Relaxed crystal structures

K2NaGaP2 (Ibam), relaxed in PBE:
{"group": "Ibam", "cell": {"a": 6.647, "b": 14.634, "c": 6.434}, "sites": [["K", "8j", 0.247, 0.1745, 0], ["Na", "4a", 0, 0, 0.25], ["Ga", "4b", 0.5, 0, 0.25], ["P", "8j", 0.1993, 0.4081, 0]]}

K2TiP2 (Ibam), relaxed in PBE:
{"group": "Ibam", "cell": {"a": 7.132, "b": 13.072, "c": 6.383}, "sites": [["K", "8j", 0.1488, 0.152, 0], ["Ti", "4b", 0.5, 0, 0.25], ["P", "8j", 0.1787, 0.4041, 0]]}

K2HfP2 (Ibam), relaxed in PBE:
{"group": "Ibam", "cell": {"a": 7.392, "b": 13.04, "c": 6.651}, "sites": [["K", "8j", 0.1357, 0.1532, 0], ["Hf", "4b", 0.5, 0, 0.25], ["P", "8j", 0.1894, 0.4019, 0]]}

K3WP3 (C2/m), relaxed in PBE:
{"group": "C2/m", "cell": {"a": 8.736, "b": 13.19, "c": 7.942, "beta": 103.98}, "sites": [["K", "4g", 0, 0.264, 0], ["K", "4h", 0, 0.1749, 0.5], ["K", "4i", 0.6121, 0, 0.3562], ["W", "4i", 0.1585, 0, 0.1467], ["P", "4i", 0.1093, 0, 0.8386], ["P", "8j", 0.2869, 0.1412, 0.2716]]}

K2CuAlP2 (Ibam), relaxed in PBE:
{"group": "Ibam", "cell": {"a": 5.773, "b": 15.766, "c": 5.912}, "sites": [["K", "8j", 0.2321, 0.1716, 0], ["Cu", "4a", 0, 0, 0.25], ["Al", "4b", 0.5, 0, 0.25], ["P", "8j", 0.2373, 0.4134, 0]]}

KZn4P3 (R-3m), relaxed in PBE:
{"group": "R-3m", "cell": {"a": 4.054, "c": 34.527}, "sites": [["K", "3b", 0, 0, 0.5], ["Zn", "6c", 0, 0, 0.0862], ["Zn", "6c", 0, 0, 0.3036], ["P", "3a", 0, 0, 0], ["P", "6c", 0, 0, 0.2349]]}
